Relaxed structures from a DFT study of the gas-phase reaction Hf(CH3O)3Cp + SiH(NH2)3 → HfH(CH3O)2Cp + Si(NH2)3(OCH3); second reactant: a molecular model of a hydride on nitride, surface modeled: silicon nitride

They can include metastable forms and fragments. Learned potentials proposed many of the starting structures.

A free molecule (7 C, 12 H, 1 Hf and 2 O atoms, singlet), relaxed in ωB97X-D3(BJ):
22
pbc="F F F"
Hf -0.113 0.201 -0.646
C -3.025 -1.31 -0.41
H -3.794 -0.982 -1.131
H -3.357 -1.016 0.603
H -2.967 -2.412 -0.448
O -1.792 -0.738 -0.72
C 2.448 -1.695 -1.447
H 2.242 -2.78 -1.418
H 2.934 -1.464 -2.411
H 3.163 -1.457 -0.637
O 1.27 -0.964 -1.307
C -0.349 0.529 1.818
H -0.961 -0.188 2.366
C -0.803 1.735 1.228
H -1.83 2.102 1.232
C 0.303 2.363 0.601
H 0.279 3.302 0.05
C 1.444 1.546 0.807
H 2.449 1.742 0.431
C 1.043 0.412 1.557
H 1.686 -0.412 1.869
H -0.271 1.488 -1.986

A free molecule (1 C, 9 H, 3 N, 1 O and 1 Si atoms, singlet), relaxed in ωB97X-D3(BJ):
15
pbc="F F F"
C -1.761 -1.173 0.44
H -2.27 -0.823 -0.476
H -2.046 -0.504 1.27
H -2.119 -2.189 0.667
O -0.36 -1.217 0.263
Si 0.514 0.129 -0.114
N 0.234 1.248 1.162
H 0.267 0.934 2.119
H 0.564 2.198 1.079
N 0.097 1.015 -1.513
H 0.335 0.671 -2.429
H -0.683 1.652 -1.527
N 2.06 -0.544 -0.398
H 2.868 0.036 -0.553
H 2.299 -1.433 0.01

The reactants' complex (8 C, 21 H, 1 Hf, 3 N, 3 O and 1 Si atoms, singlet), relaxed in ωB97X-D3(BJ):
37
pbc="F F F"
Hf -0.406 0.43 0.183
C -1.559 -0.251 3.139
H -1.313 -1.113 3.786
H -2.61 -0.375 2.813
H -1.511 0.659 3.767
O -0.675 -0.176 2.066
C 1.207 3.138 -0.581
H 0.995 3.926 0.167
H 2.269 3.237 -0.873
H 0.597 3.358 -1.479
O 0.956 1.868 -0.068
C -0.411 -1.583 -2.365
H -0.547 -0.773 -3.107
H -1.322 -2.212 -2.382
H 0.433 -2.209 -2.709
O -0.158 -1.087 -1.088
C -1.883 2.47 -0.209
H -1.443 3.452 -0.04
C -1.858 1.741 -1.429
H -1.411 2.071 -2.368
C -2.545 0.522 -1.215
H -2.703 -0.261 -1.954
C -2.947 0.471 0.137
H -3.477 -0.352 0.617
C -2.546 1.687 0.756
H -2.706 1.96 1.799
N 1.707 -0.522 0.876
H 1.499 -0.872 1.806
H 2.245 0.335 0.954
Si 2.429 -1.724 -0.194
H 2.535 -1.087 -1.528
N 1.52 -3.148 0.054
H 0.523 -3.112 -0.09
H 1.923 -4.039 -0.187
N 4.052 -2.152 0.173
H 4.316 -2.592 1.041
H 4.826 -1.683 -0.268
